Computed properties of Hf5C4O (R-3m)

This crystal was derived from Zr5C4O (R-3m; itself a constructed crystal) by replacing Zr by Hf.

Our DFT code relaxed the cell in r2SCAN, with our DFT code's soft PAW datasets, plane waves to 500 eV, Gaussian smearing of 0.1 eV. A copy was also relaxed with PBEsol (our DFT code) and the machine-learned potential SevenNet-l3i5.

Computing times, on virtual CPUs of a shared AMD EPYC server
Method | k-points | One run
r2SCAN (our DFT code) | 10×10×10 | 2 min on 1 CPU
PBEsol (our DFT code) | 10×10×10 | 76 s on 1 CPU
OFR2 (VASP) | 10×10×10 | not given
r2SCAN+D3(BJ)-ATM (our DFT code) | 10×10×10 | 67 s on 1 CPU
HSE06 (our DFT code) | 10×10×10 | 52 s on 16 CPUs
HSE12s (our DFT code) | 10×10×10 | 62 s on 16 CPUs
SevenNet-l3i5 | n/a | under 1 s on 1 CPU
One run is the wall time to compute the 10-atom cell from scratch, at fixed geometry with those k-points, plus any analysis of its bands, orbitals and charges, which differs between methods.

The formation energy's elemental references include diamond-cubic C. The density of states is a broadened average over interpolated bands, and can be 20% or more from the value at the Fermi level itself.

Property | r2SCAN | PBEsol | SevenNet-l3i5
Formation energy (eV/atom) | −1.462 | −1.340 | −1.343
Volume per atom (Å³) | 12.41 | 12.17 | 12.54
Bulk modulus (GPa) | 233 | 236 | 214
Density of states at E_F (states/eV per atom) | 0.26 | 0.27 | n/a
Shear modulus (GPa) | 165 | 165 | 108
Debye temperature from elasticity (K) | 510 | 509 | 417
Highest phonon at Γ (cm⁻¹) | n/a | 666 | 696

It has no band gap in r2SCAN, and the states at the Fermi level are mainly Hf d and C p. It has none in HSE06 or HSE12s either.

At 0 K, PBEsol finds no imaginary vibration at the zone centre.

The crystal is trigonal (R-3m). Its primitive cell in POSCAR format:
Hf5C4O
1.0
1.6409 2.8422 0
-1.6409 2.8422 0
0 -1.8948 13.3088
C O Hf
4 1 5
Direct
0.102 0.102 0.3061
0.898 0.898 0.6939
0.2996 0.2996 0.8988
0.7004 0.7004 0.1012
0.5 0.5 0.5
0 0 0
0.2026 0.2026 0.6078
0.7974 0.7974 0.3922
0.3992 0.3992 0.1975
0.6008 0.6008 0.8025